Relaxed surfaces of OsNb8Mo3O32 (P1)

Miller indices refer to the conventional cell with roughly a = 7.7 Å, b = 8.0 Å, c = 10.2 Å, alpha = 89.6°, beta = 79.1°, gamma = 89.8°. A slab's termination, or an adsorbate's site, needn't be the most stable one. Unless it was free, the lattice is the bulk crystal's, which may come from another functional.

A (010) slab (6 Mo, 16 Nb, 64 O and 2 Os atoms, net moment 2.5 μB), relaxed in r2SCAN with the first 38 atoms held:
88
Lattice="7.6229 0 0 -1.9022 10.1526 0 0 0 30.8068" pbc="T T F"
Nb -1.875 10.096 13.135
Nb 1.942 10.111 13.138
O 0.092 1.848 13.371
O 3.875 1.812 13.404
O 2.041 3.699 13.375
O 0.061 5.518 13.42
O 3.911 5.557 13.415
O 1.936 7.919 13.4
O 5.748 7.955 13.403
O 0.03 9.572 13.382
O 3.843 9.609 13.389
Nb 0.035 7.425 13.634
Os 0.182 3.679 13.68
Nb 3.843 7.412 13.651
Mo 3.969 3.679 13.789
O 5.789 3.664 13.793
O -1.882 10.125 15.32
O 1.909 10.059 15.332
O 0.356 3.661 15.411
O 0.017 7.389 15.413
O 3.832 7.434 15.435
O 3.71 3.684 15.487
Nb 1.909 10.085 17.109
Nb 5.724 10.085 17.098
O 5.838 3.651 17.269
O 0.004 9.552 17.34
O 3.825 9.579 17.337
O 0.043 1.825 17.364
O 3.818 1.812 17.363
O 0.033 5.484 17.38
O 3.831 5.501 17.43
O 1.911 7.902 17.375
O 5.729 7.914 17.362
Nb 0.006 7.38 17.6
Nb 3.816 7.385 17.612
Mo 4.148 3.647 17.698
O 2.009 3.656 17.735
Mo 0.276 3.65 17.758
O 0.015 0.021 7.337
O 1.91 10.138 7.346
Nb 3.818 0.006 9.045
Nb -1.888 10.151 9.035
O 0.044 5.584 9.192
O 3.834 5.594 9.188
O 1.919 7.858 9.233
O 5.733 7.861 9.217
O 0.057 1.969 9.284
O 3.82 1.971 9.259
O 5.812 3.778 9.326
O 0.013 9.524 9.314
O 3.828 9.535 9.304
O 1.981 3.795 9.628
Nb 0.012 7.433 9.67
Nb 3.822 7.445 9.672
Mo 0.212 3.739 9.804
Mo 4.079 3.746 9.753
O -1.889 10.113 11.348
O 1.926 10.085 11.344
O 4.138 3.753 11.442
O 0.001 7.357 11.404
O 3.839 7.393 11.403
O -0.035 3.748 11.498
O -1.874 10.106 19.281
O 1.924 10.083 19.273
O 4.183 3.575 19.406
O 0.007 7.408 19.366
O 3.836 7.497 19.37
O -0.045 3.597 19.453
Nb -1.868 10.032 21.025
Nb 1.947 10.036 21.026
O 3.887 5.493 21.347
O 1.951 3.605 21.399
O 0.04 5.44 21.413
O 1.943 7.956 21.44
O 5.759 7.982 21.424
O 0.05 1.705 21.5
O 3.86 1.665 21.512
O 0.037 9.618 21.499
O 3.855 9.641 21.491
O 5.829 3.593 21.625
Mo 3.813 3.649 21.746
Nb 0.041 7.367 21.72
Nb 3.853 7.37 21.739
Os 0.051 3.613 21.77
O 0.215 3.616 23.422
O 3.775 3.682 23.405
O 0.029 7.274 23.415
O 3.861 7.329 23.436

A (010) slab (6 Mo, 16 Nb, 64 O and 2 Os atoms, net moment 3.7 μB), relaxed in r2SCAN with the first 38 atoms held:
88
Lattice="7.6229 0 0 -1.9022 10.1526 0 0 0 30.7618" pbc="T T F"
Nb 1.909 10.085 13.142
Nb 5.724 10.085 13.131
O 5.838 3.651 13.303
O 0.043 1.825 13.397
O 3.818 1.812 13.396
O 0.033 5.484 13.413
O 1.911 7.902 13.409
O 5.729 7.914 13.395
O 0.004 9.552 13.373
O 3.825 9.579 13.37
O 3.831 5.501 13.463
Nb 0.006 7.38 13.633
Nb 3.816 7.385 13.646
Mo 4.148 3.647 13.731
Mo 0.276 3.65 13.791
O 2.009 3.656 13.768
O 1.917 10.036 15.32
O -1.886 10.073 15.321
O 4.205 3.623 15.442
O -0.002 7.364 15.415
O 3.836 7.439 15.423
O -0.06 3.647 15.493
Nb -1.877 10.039 17.098
Nb 1.941 10.054 17.101
O 0.09 1.791 17.334
O 2.039 3.642 17.338
O 0.028 9.515 17.345
O 3.873 1.755 17.367
O 0.059 5.461 17.383
O 3.909 5.501 17.378
O 1.934 7.862 17.363
O 5.746 7.899 17.366
O 3.841 9.553 17.352
Os 0.18 3.622 17.643
Nb 0.033 7.368 17.597
Nb 3.841 7.355 17.614
Mo 3.967 3.622 17.752
O 5.787 3.608 17.756
O 0.011 0.09 7.332
O 1.944 10.129 7.309
O 0.109 3.737 7.841
Nb -1.89 10.087 9.022
Nb 1.943 10.107 9.001
O 3.855 5.543 9.243
O 3.936 1.904 9.318
O 1.937 7.826 9.26
O 5.736 7.844 9.252
O 0.038 9.539 9.295
O 3.824 9.454 9.298
O -0.016 5.656 9.448
Os -0.123 3.645 9.533
O 1.982 3.656 9.468
O -0.095 1.778 9.551
O 5.707 3.749 9.623
Nb 3.837 7.389 9.701
Mo 3.69 3.675 9.821
Nb 0.028 7.441 9.754
O 0.228 3.763 11.281
O 3.829 7.343 11.448
O 5.734 9.994 11.379
O 1.92 10.065 11.375
O 3.691 3.712 11.533
O 0.024 7.468 11.509
O 1.888 10.08 19.328
O -0.001 0.018 19.352
O 0.008 7.346 19.389
O 3.823 7.424 19.399
O 0.357 3.501 19.511
O 3.729 3.569 19.455
Nb 1.888 10.033 21.063
Nb 5.692 10.036 21.084
Mo 0.255 3.584 21.266
O 1.885 7.945 21.45
O 5.699 7.961 21.428
O 5.848 3.525 21.506
O -0.024 5.379 21.515
O 3.797 5.398 21.455
O -0.02 9.596 21.513
O 3.791 9.622 21.504
O 3.778 1.686 21.581
O -0.001 1.696 21.67
Nb 3.789 7.329 21.709
Nb -0.024 7.37 21.72
O 1.912 3.555 21.79
Mo 4.095 3.598 21.867
O -0.034 7.334 23.417
O 3.815 7.353 23.408
O 4.091 3.631 23.531

A (100) slab (6 Mo, 16 Nb, 64 O and 2 Os atoms, net moment 2 μB), relaxed in r2SCAN with the first 42 atoms held:
88
Lattice="7.9297 0 0 0.0721 10.329 0 0 0 29.8159" pbc="T T F"
O 0.284 4.249 11.878
O 4.26 4.234 11.857
O 2.201 2.127 12.249
Nb 3.978 2.089 12.257
O 6.155 2.124 12.258
Nb 7.936 2.098 12.288
O 4.218 0.242 12.61
O 0.26 0.279 12.659
O 2.401 8.724 12.845
Mo 0.703 8.788 13.096
O 4.331 6.946 13.302
Mo 4.612 8.825 13.272
O 6.323 8.847 13.327
O 0.316 6.934 13.385
Nb 4.5 5.091 13.634
O 6.277 5.029 13.666
Nb 0.539 5.097 13.659
O 2.323 5.061 13.656
O 4.209 2.938 14.047
O 0.26 2.939 14.064
O 0.707 9.137 14.882
O 4.183 9.136 14.933
O 0.286 4.915 15.631
O 4.245 4.924 15.612
O 2.187 2.767 16.027
Nb 3.966 2.792 16.005
O 6.156 2.79 16.019
Nb 7.933 2.813 16.025
O 4.218 0.937 16.393
O 0.226 0.951 16.44
O 6.373 9.442 16.632
Os 0.593 9.495 16.866
O 2.325 9.532 17.037
Mo 4.671 9.512 16.96
O 0.32 7.667 17.085
O 4.28 7.667 17.058
Nb 0.52 5.787 17.411
O 2.3 5.806 17.39
Nb 4.487 5.797 17.381
O 6.268 5.8 17.372
O 0.254 3.677 17.801
O 4.211 3.665 17.779
O 0.43 7.84 7.683
O 2.406 1.483 8.037
O 6.318 1.427 8.074
O 0.391 3.493 8.185
O 4.384 3.465 8.179
Nb 0.168 1.615 8.537
Nb 4.163 1.574 8.491
O 4.375 9.807 8.601
O 0.557 10.089 8.979
O 4.337 6.369 9.232
O 6.404 8.165 9.238
Os 0.667 8.225 9.322
O 2.422 8.216 9.493
Mo 4.692 8.228 9.468
O 0.521 6.273 9.675
Nb 4.493 4.522 9.785
O 2.399 4.302 9.941
O 6.277 4.443 9.924
Nb 0.585 4.464 9.883
O 4.232 1.992 10.272
O 0.236 2.183 10.308
O 0.287 8.46 11.112
O 4.595 8.483 11.161
O 0.258 9.761 18.745
O 4.606 9.793 18.665
O 4.271 5.802 19.358
O 0.295 5.906 19.413
O 2.164 3.529 19.721
O 6.15 3.546 19.73
Nb 3.966 3.412 19.828
Nb 7.94 3.416 19.881
O 4.125 1.596 20.234
O 0.138 1.636 20.441
Mo 0.44 10.021 20.458
O 2.142 10.121 20.706
O 4.195 8.298 20.938
O 6.292 10.185 20.947
Mo 4.524 10.143 20.983
Nb 4.368 6.317 21.135
Nb 0.407 6.312 21.195
O 0.171 8.329 21.155
O 0.173 4.432 21.52
O 4.123 4.423 21.471
O 2.189 6.44 21.59
O 6.129 6.413 21.595
O 4.118 0.149 22.586

A (001) slab (6 Mo, 16 Nb, 64 O and 2 Os atoms, net moment 4 μB), relaxed in r2SCAN with the first 56 atoms held:
88
Lattice="7.6229 0 0 -0.0018 7.9297 0 0 0 33.4688" pbc="T T F"
O 3.945 0.292 11.647
O 5.614 2.404 11.647
Os 2.086 0.597 11.665
O 0.07 0.71 11.678
Mo 5.873 0.706 11.664
O 2.26 2.329 11.67
O 0.119 4.187 11.667
Mo 6.052 4.615 11.668
Mo 2.18 4.675 11.664
O 3.913 4.652 11.658
O 6.109 6.326 11.679
O 1.844 6.377 11.656
O 1.996 0.302 13.498
O 5.779 0.335 13.534
O 1.947 4.294 13.492
O 5.722 4.294 13.505
Nb 1.931 0.079 15.404
Nb 5.748 0.082 15.389
O 1.924 2.263 15.359
O 5.715 2.276 15.426
Nb 1.907 4.042 15.387
Nb 5.716 4.053 15.386
O 1.92 6.232 15.382
O 5.723 6.23 15.42
O 0.026 0.336 15.889
O 3.836 0.33 15.926
O 0.009 4.285 15.891
O 3.811 4.288 15.918
O 1.931 0.362 17.542
O 5.742 0.359 17.579
O 1.913 4.321 17.555
O 5.718 4.335 17.568
O 0.015 2.398 18.05
O 0.019 6.353 18.016
Nb 0.026 0.615 18.085
Nb 3.841 0.597 18.072
O 3.823 2.376 18.095
Nb -0.001 4.575 18.083
Nb 3.812 4.563 18.087
O 3.804 6.345 18.091
O 0.094 0.392 19.94
O 3.867 0.397 19.98
O 0.014 4.406 19.968
O 3.839 4.357 19.985
O 5.847 0.364 21.799
Os 3.988 0.67 21.817
Mo 0.152 0.778 21.816
O 1.972 0.783 21.831
O 4.162 2.401 21.822
O 7.516 2.477 21.799
O 2.021 4.259 21.82
Mo 0.332 4.687 21.82
Mo 4.082 4.748 21.816
O 5.815 4.725 21.811
O 0.388 6.399 21.832
O 3.746 6.45 21.808
O 0.064 0.176 7.479
O 3.856 0.173 7.499
O 0.049 4.137 7.518
O 3.845 4.141 7.508
O 5.766 2.18 7.624
O 5.763 6.132 7.605
O 1.96 2.169 7.681
O 1.947 6.133 7.681
Nb 1.969 0.381 7.939
Nb 5.787 0.392 7.925
Nb 5.722 4.356 7.941
Nb 1.915 4.347 7.958
O 1.962 0.31 9.829
O 5.819 0.322 9.784
O 1.935 4.268 9.844
O 5.732 4.327 9.819
O 3.838 4.365 23.641
O 0.073 0.42 23.698
O 3.893 0.379 23.656
O 7.619 4.377 23.662
Nb 3.886 0.286 25.543
Nb 3.804 4.251 25.524
Nb 7.608 4.272 25.536
Nb 0.074 0.302 25.553
O 0.028 2.486 25.835
O 3.841 2.464 25.786
O 0.036 6.437 25.836
O 3.847 6.429 25.802
O 1.955 0.502 25.998
O 5.747 0.502 26.004
O 1.941 4.466 25.967
O 5.734 4.467 25.987
